Relaxed surfaces of CsSb4Ta14W20 (P4/mmm)

Miller indices refer to the conventional cell with roughly a = 4.6 Å, c = 35.8 Å. A slab's termination, or an adsorbate's site, needn't be the most stable one. Unless it was free, the lattice is the bulk crystal's, which may come from another functional.

A (110) slab (4 Cs, 16 Sb, 56 Ta and 80 W atoms), relaxed in r2SCAN with the first 78 atoms held:
156
Lattice="6.4444 0 0 0 35.9117 0 0 0 27.6577" pbc="T T F"
Cs 3.222 0 11.412
Ta 0 5.141 11.412
Ta 3.222 5.136 11.412
W 0 8.423 11.412
W 3.222 8.423 11.412
Ta 0 11.601 11.412
Ta 3.222 11.601 11.412
W 0 14.775 11.412
W 3.222 14.775 11.412
Ta 0 17.956 11.412
Ta 3.222 17.956 11.412
W 0 21.136 11.412
W 3.222 21.136 11.412
Ta 0 24.311 11.412
Ta 3.222 24.311 11.412
W 0 27.489 11.412
W 3.222 27.488 11.412
Ta 0 30.771 11.412
Ta 3.222 30.776 11.412
Sb 1.611 3.252 13.023
Sb 4.833 3.252 13.023
Ta 1.611 6.801 13.023
Ta 4.833 6.801 13.023
W 1.611 9.964 13.023
W 4.833 9.964 13.023
W 1.611 13.22 13.023
W 4.833 13.22 13.023
W 1.611 16.333 13.023
W 4.833 16.333 13.023
W 1.611 19.578 13.023
W 4.833 19.578 13.023
W 1.611 22.692 13.023
W 4.833 22.692 13.023
W 1.611 25.948 13.023
W 4.833 25.948 13.023
Ta 1.611 29.111 13.023
Ta 4.833 29.111 13.023
Sb 1.611 32.66 13.023
Sb 4.833 32.66 13.023
Cs 0 0 14.634
Ta 0 5.136 14.634
Ta 3.222 5.141 14.634
W 0 8.423 14.634
W 3.222 8.423 14.634
Ta 0 11.601 14.634
Ta 3.222 11.601 14.634
W 0 14.775 14.634
W 3.222 14.775 14.634
Ta 0 17.956 14.634
Ta 3.222 17.956 14.634
W 0 21.136 14.634
W 3.222 21.136 14.634
Ta 0 24.311 14.634
Ta 3.222 24.311 14.634
W 0 27.488 14.634
W 3.222 27.489 14.634
Ta 0 30.776 14.634
Ta 3.222 30.771 14.634
Sb 1.611 3.252 16.245
Sb 4.833 3.252 16.245
Ta 1.611 6.801 16.245
Ta 4.833 6.801 16.245
W 1.611 9.964 16.245
W 4.833 9.964 16.245
W 1.611 13.22 16.245
W 4.833 13.22 16.245
W 1.611 16.333 16.245
W 4.833 16.333 16.245
W 1.611 19.578 16.245
W 4.833 19.578 16.245
W 1.611 22.692 16.245
W 4.833 22.692 16.245
W 1.611 25.948 16.245
W 4.833 25.948 16.245
Ta 1.611 29.111 16.245
Ta 4.833 29.111 16.245
Sb 1.611 32.66 16.245
Sb 4.833 32.66 16.245
Ta 0 5.978 7.805
Ta 3.222 6.011 7.814
Ta 0 29.934 7.805
Ta 3.222 29.9 7.814
Cs 0 0 8.02
W 3.222 8.568 8.224
Ta 3.222 17.956 8.215
W 3.222 27.344 8.224
W 0 8.48 8.251
Ta 3.222 11.408 8.308
Ta 0 11.726 8.286
Ta 0 17.956 8.286
Ta 0 24.186 8.286
Ta 3.222 24.504 8.308
W 0 27.432 8.251
W 0 14.581 8.385
W 3.222 15.028 8.367
W 3.222 20.883 8.367
W 0 21.33 8.385
Sb 1.618 3.913 9.173
Sb 4.827 3.913 9.173
Sb 1.618 31.999 9.173
Sb 4.827 31.999 9.173
Ta 1.607 6.867 9.798
Ta 4.837 6.867 9.798
W 1.601 9.985 9.819
W 4.843 9.985 9.819
W 1.633 13.218 9.79
W 4.812 13.218 9.79
W 1.598 16.36 9.8
W 4.847 16.36 9.8
W 1.598 19.552 9.8
W 4.847 19.552 9.8
W 1.633 22.694 9.79
W 4.812 22.694 9.79
W 1.601 25.927 9.819
W 4.843 25.927 9.819
Ta 1.607 29.045 9.798
Ta 4.837 29.045 9.798
W 0 8.438 17.808
W 3.222 8.476 17.805
Ta 0 11.667 17.846
W 0 14.765 17.785
W 3.222 14.817 17.789
Ta 0 17.956 17.83
W 0 21.147 17.785
W 3.222 21.095 17.789
Ta 0 24.245 17.846
W 3.222 27.436 17.805
W 0 27.474 17.808
Ta 3.222 11.598 17.871
Ta 3.222 17.956 17.922
Ta 3.222 24.314 17.871
Ta 3.222 5.104 18.034
Ta 0 5.202 18.011
Ta 0 30.709 18.011
Ta 3.222 30.807 18.034
Cs 3.222 0 18.778
W 1.346 10.005 19.335
W 5.098 10.005 19.335
W 1.346 25.907 19.335
W 5.098 25.907 19.335
Ta 1.791 6.998 19.419
Ta 4.653 6.998 19.419
W 1.882 13.373 19.366
W 4.562 13.373 19.366
W 1.331 16.234 19.373
W 5.114 16.234 19.373
W 1.331 19.678 19.373
W 5.114 19.678 19.373
W 1.882 22.539 19.366
W 4.562 22.539 19.366
Ta 1.791 28.914 19.419
Ta 4.653 28.914 19.419
Sb 1.542 4.324 20.33
Sb 4.902 4.324 20.33
Sb 1.542 31.588 20.33
Sb 4.902 31.588 20.33
